Relaxed structures: P21/c As2Se3(010) on P4/nmm BaHfN2(001)

1 cell of As2Se3(010) on 3 of BaHfN2(001), with [100] along [100]; the film is strained by +2.1% and −4.3% in the plane and +0.5% along its normal. The learned potential PET-MAD placed the film on the substrate, for up to three pairs of terminations. DFT then relaxed up to 6 Å on each side of the interface, with the rest of the substrate held and the rest of the film rigid, and the same atoms of each slab alone.

The interface (20 As, 18 Ba, 18 Hf, 36 N and 30 Se atoms), relaxed in r2SCAN+rVV10:
122
Lattice="4.1228 0 0 0 12.3684 0 0 0 64" pbc="T T F"
Ba 0.004 2.057 7.75
Ba 0.004 6.18 7.75
Ba 0.004 10.303 7.75
N 2.055 4.116 8.099
N 2.055 8.239 8.099
N 2.055 12.362 8.099
Hf 2.061 4.12 10.062
Hf 2.061 8.243 10.062
Hf 2.061 12.366 10.062
N 2.062 2.059 10.785
N 0 4.122 10.783
N 2.062 6.182 10.785
N 0 8.244 10.783
N 2.062 10.305 10.785
N 0 12.367 10.783
Hf 0.001 2.061 11.495
Hf 0.001 6.183 11.495
Hf 0.001 10.306 11.495
N 0 2.061 13.473
N 0 6.184 13.473
N 0 10.307 13.473
Ba 2.061 0 13.691
Ba 2.061 4.123 13.691
Ba 2.061 8.246 13.691
Ba 0 2.061 16.222
Ba 0 6.184 16.222
Ba 0 10.307 16.222
N 2.061 0 16.44
N 2.061 4.123 16.44
N 2.061 8.246 16.44
Hf 2.061 0 18.42
Hf 2.061 4.123 18.42
Hf 2.061 8.246 18.42
N 0 0 19.134
N 2.061 2.061 19.134
N 0 4.123 19.134
N 2.061 6.184 19.134
N 0 8.246 19.134
N 2.061 10.307 19.134
Hf 0 2.061 19.849
Hf 0 6.184 19.849
Hf 0 10.307 19.849
N 0 2.061 21.829
N 0 6.184 21.829
N 0 10.307 21.829
Ba 2.061 0 22.047
Ba 2.061 4.123 22.047
Ba 2.061 8.246 22.047
Ba 0 2.061 24.578
Ba 0 6.184 24.578
Ba 0 10.307 24.578
N 2.061 0 24.796
N 2.061 4.123 24.796
N 2.061 8.246 24.796
Hf 2.06 0.018 26.777
Hf 2.063 4.123 26.786
Hf 2.06 8.233 26.778
N 2.049 10.31 27.434
N 0.001 0.023 27.468
N 2.065 2.071 27.496
N 4.122 4.123 27.474
N 2.064 6.178 27.495
N 0.001 8.23 27.479
Hf 4.1 10.315 28.15
Hf 0.009 2.076 28.232
Hf 0.008 6.17 28.233
N 4.108 10.32 30.097
N 0.057 2.107 30.198
N 0.055 6.143 30.198
Ba 1.889 8.341 30.496
Ba 1.902 12.278 30.547
Ba 2.203 4.114 30.656
Se 3.805 7.499 33.005
Se 3.824 0.704 33.128
As 1.17 5.782 33.818
As 1.189 2.421 33.91
Se 1.898 10.303 34.049
Se 3.898 4.114 34.971
As 3.309 8.59 35.157
As 3.285 11.952 35.266
Se 1.757 6.867 35.888
Se 1.769 1.327 36.037
Se 1.539 9.947 37.926
Se 1.54 4.378 38.205
As 0.039 11.68 38.818
As 0.004 2.695 39.036
Se 3.476 7.119 39.033
Se 1.417 0.945 40.044
As 2.066 8.876 40.035
As 2.098 5.483 40.259
Se 3.6 10.562 40.863
Se 3.602 3.756 41.151
Se 3.783 7.43 42.941
Se 3.792 0.639 43.224
As 1.158 5.702 43.838
Se 1.851 10.255 44.042
As 1.204 2.32 44.059
Se 3.91 4.067 45.069
As 3.267 8.505 45.052
As 3.22 11.892 45.268
Se 1.728 6.823 45.879
Se 1.724 1.25 46.172
Se 1.539 9.947 47.954
Se 1.54 4.378 48.234
As 0.039 11.68 48.846
As 0.004 2.695 49.065
Se 3.476 7.119 49.062
Se 1.417 0.945 50.073
As 2.066 8.876 50.064
As 2.098 5.483 50.287
Se 3.6 10.562 50.892
Se 3.602 3.756 51.179
Se 3.892 7.381 53.053
Se 3.894 0.59 53.219
As 1.273 5.653 53.964
As 1.302 2.285 54.079
Se 1.934 10.184 54.132
Se 4.007 4.006 55.127
As 3.36 8.459 55.136
As 3.335 11.875 55.273
Se 1.838 6.756 56.006
Se 1.812 1.205 56.154

The strained slab of P21/c As2Se3(010) alone (20 As and 30 Se atoms), relaxed in r2SCAN+rVV10:
50
Lattice="4.1228 0 0 0 12.3684 0 0 0 38.4" pbc="T T F"
Se 3.753 7.523 7.609
Se 3.782 0.662 7.767
As 1.128 5.804 8.47
As 1.155 2.39 8.63
Se 1.834 10.301 8.618
Se 3.88 4.115 9.668
As 3.226 8.583 9.698
As 3.2 11.945 9.812
Se 1.7 6.876 10.528
Se 1.714 1.328 10.711
Se 1.405 10.047 12.574
Se 1.405 4.479 12.853
As 4.027 11.78 13.466
As 3.992 2.795 13.684
Se 3.342 7.219 13.681
Se 1.282 1.045 14.692
As 1.931 8.977 14.683
As 1.964 5.584 14.907
Se 3.465 10.663 15.511
Se 3.468 3.856 15.799
Se 3.649 7.53 17.589
Se 3.657 0.74 17.872
As 1.024 5.803 18.486
As 1.07 2.421 18.707
Se 1.717 10.355 18.69
Se 3.776 4.168 19.717
As 3.133 8.605 19.7
As 3.085 11.992 19.916
Se 1.593 6.923 20.527
Se 1.59 1.351 20.82
Se 1.405 10.047 22.602
Se 1.405 4.479 22.882
As 4.027 11.78 23.494
As 3.992 2.795 23.713
Se 3.342 7.219 23.71
Se 1.282 1.045 24.721
As 1.931 8.977 24.712
As 1.964 5.584 24.935
Se 3.465 10.663 25.54
Se 3.468 3.856 25.827
Se 3.758 7.482 27.701
Se 3.759 0.69 27.867
As 1.139 5.753 28.612
As 1.168 2.385 28.727
Se 1.8 10.284 28.78
Se 3.872 4.106 29.775
As 3.225 8.56 29.784
As 3.2 11.976 29.921
Se 1.704 6.857 30.654
Se 1.678 1.306 30.802
